Relaxed crystal structures

CsOs3O9 (P6/mmm), relaxed in r2SCAN:
{"group": "P6/mmm", "cell": {"a": 7.312, "c": 3.73}, "sites": [["Cs", "1a", 0, 0, 0], ["Os", "3g", 0.5, 0, 0.5], ["O", "3f", 0.5, 0, 0], ["O", "6m", 0.2081, 0.4162, 0.5]]}

NaOs3O9 (P-3m1), relaxed in r2SCAN:
{"group": "P-3m1", "cell": {"a": 5.319, "c": 6.522}, "sites": [["Na", "1a", 0, 0, 0], ["Os", "1b", 0, 0, 0.5], ["Os", "2d", "1/3", "2/3", 0.1701], ["O", "3e", 0.5, 0, 0], ["O", "6i", 0.1656, 0.3312, 0.3315]]}

NaOs3O9 (P-3m1), relaxed in PBEsol:
{"group": "P-3m1", "cell": {"a": 5.315, "c": 6.517}, "sites": [["Na", "1a", 0, 0, 0], ["Os", "1b", 0, 0, 0.5], ["Os", "2d", "1/3", "2/3", 0.17], ["O", "3e", 0.5, 0, 0], ["O", "6i", 0.1657, 0.3314, 0.3317]]}

HgOs3O9 (P-3m1), relaxed in r2SCAN:
{"group": "P-3m1", "cell": {"a": 5.365, "c": 6.585}, "sites": [["Hg", "1a", 0, 0, 0], ["Os", "1b", 0, 0, 0.5], ["Os", "2d", "1/3", "2/3", 0.1732], ["O", "3e", 0.5, 0, 0], ["O", "6i", 0.165, 0.33, 0.3312]]}

LaW3O9 (P-3m1), relaxed in r2SCAN:
{"group": "P-3m1", "cell": {"a": 5.469, "c": 6.715}, "sites": [["La", "1a", 0, 0, 0], ["W", "1b", 0, 0, 0.5], ["W", "2d", "1/3", "2/3", 0.1765], ["O", "3e", 0.5, 0, 0], ["O", "6i", 0.1634, 0.3268, 0.327]]}

LaW3O9 (P4/mmm), relaxed in r2SCAN:
{"group": "P4/mmm", "cell": {"a": 3.87, "c": 11.727}, "sites": [["La", "1a", 0, 0, 0], ["W", "2h", 0.5, 0.5, 0.1796], ["W", "1d", 0.5, 0.5, 0.5], ["O", "1c", 0.5, 0.5, 0], ["O", "2h", 0.5, 0.5, 0.3313], ["O", "4i", 0, 0.5, 0.1553], ["O", "2e", 0, 0.5, 0.5]]}

NaTc3O9 (P-3m1), relaxed in r2SCAN:
{"group": "P-3m1", "cell": {"a": 5.314, "c": 6.524}, "sites": [["Na", "1a", 0, 0, 0], ["Tc", "1b", 0, 0, 0.5], ["Tc", "2d", "1/3", "2/3", 0.1711], ["O", "3e", 0.5, 0, 0], ["O", "6i", 0.166, 0.332, 0.3318]]}

NaOs3O9 (P4/mmm), relaxed in r2SCAN:
{"group": "P4/mmm", "cell": {"a": 3.762, "c": 11.317}, "sites": [["Na", "1a", 0, 0, 0], ["Os", "2h", 0.5, 0.5, 0.1723], ["Os", "1d", 0.5, 0.5, 0.5], ["O", "1c", 0.5, 0.5, 0], ["O", "2h", 0.5, 0.5, 0.336], ["O", "4i", 0, 0.5, 0.1663], ["O", "2e", 0, 0.5, 0.5]]}

NaIr3O9 (P-3m1), relaxed in r2SCAN:
{"group": "P-3m1", "cell": {"a": 5.352, "c": 6.54}, "sites": [["Na", "1a", 0, 0, 0], ["Ir", "1b", 0, 0, 0.5], ["Ir", "2d", "1/3", "2/3", 0.1715], ["O", "3e", 0.5, 0, 0], ["O", "6i", 0.1624, 0.3248, 0.3275]]}

SnW3O9 (P6/mmm), relaxed in r2SCAN:
{"group": "P6/mmm", "cell": {"a": 7.405, "c": 3.787}, "sites": [["Sn", "1b", 0, 0, 0.5], ["W", "3g", 0.5, 0, 0.5], ["O", "3f", 0.5, 0, 0], ["O", "6m", 0.2092, 0.4184, 0.5]]}

NaTc3O9 (P-3m1), relaxed in PBEsol:
{"group": "P-3m1", "cell": {"a": 5.307, "c": 6.514}, "sites": [["Na", "1a", 0, 0, 0], ["Tc", "1b", 0, 0, 0.5], ["Tc", "2d", "1/3", "2/3", 0.1708], ["O", "3e", 0.5, 0, 0], ["O", "6i", 0.1661, 0.3322, 0.3321]]}
